Computed properties of Hf5In2N3 (R-3m)

This crystal was built from Hf5Al2N3 (R-3m; itself a constructed crystal) by replacing Al by In.

Method
We optimised the atoms and lattice with plane-wave r2SCAN in our DFT code, keeping the symmetry. For comparison we relaxed it with the machine-learned potential PET-OMat-S and N12 (VASP).

Computing times, on virtual CPUs of a shared AMD EPYC server
Method | k-points | One run
r2SCAN (our DFT code) | 12×12×12 | 2.7 min on 2 CPUs
r2SCAN (VASP) | 12×12×12 | not given
N12 (VASP) | 12×12×12 | not given
r2SCAN (our DFT code, second run) | 12×12×12 | 93 s on 2 CPUs
HSE06 (our DFT code) | 11×11×11 | 94 s on 16 CPUs
PET-OMat-S | n/a | under 1 s on 1 CPU
One run is the wall time to compute the 10-atom cell from scratch, at fixed geometry with those k-points, plus any analysis of its bands, orbitals and charges, which differs between methods.

N12 is a nonseparable gradient functional of the Minnesota family, fitted to molecules and solids. The density of states is a broadened average over interpolated bands, and can be 20% or more from the value at the Fermi level itself.

Structure
The crystal is trigonal (R-3m). Its primitive cell in POSCAR format:
Hf5In2N3
1.0
1.6065 2.7826 0
-3.2131 0 0
1.6065 -0.9275 17.5273
N In Hf
3 2 5
Direct
0.5 0 0.5
0.6424 0.2848 0.9272
0.3576 0.7152 0.0728
0.9041 0.8081 0.7122
0.0959 0.1919 0.2878
0 0 0
0.8095 0.619 0.4284
0.1905 0.381 0.5716
0.7162 0.4323 0.1485
0.2838 0.5677 0.8515

Properties
Property | r2SCAN | PET-OMat-S | N12
Formation energy (eV/atom) | −1.277 | −1.200 | −1.159
Volume per atom (Å³) | 15.67 | 15.88 | 15.23
Bulk modulus (GPa) | n/a | 154 | n/a
Density of states at E_F (states/eV per atom) | 0.33 | n/a | 0.36

It has no band gap in r2SCAN, and the states at the Fermi level are mainly Hf d. It has none in HSE06 either.

Stability
At 0 K, PET-OMat-S finds no imaginary vibration in a supercell of 40 atoms.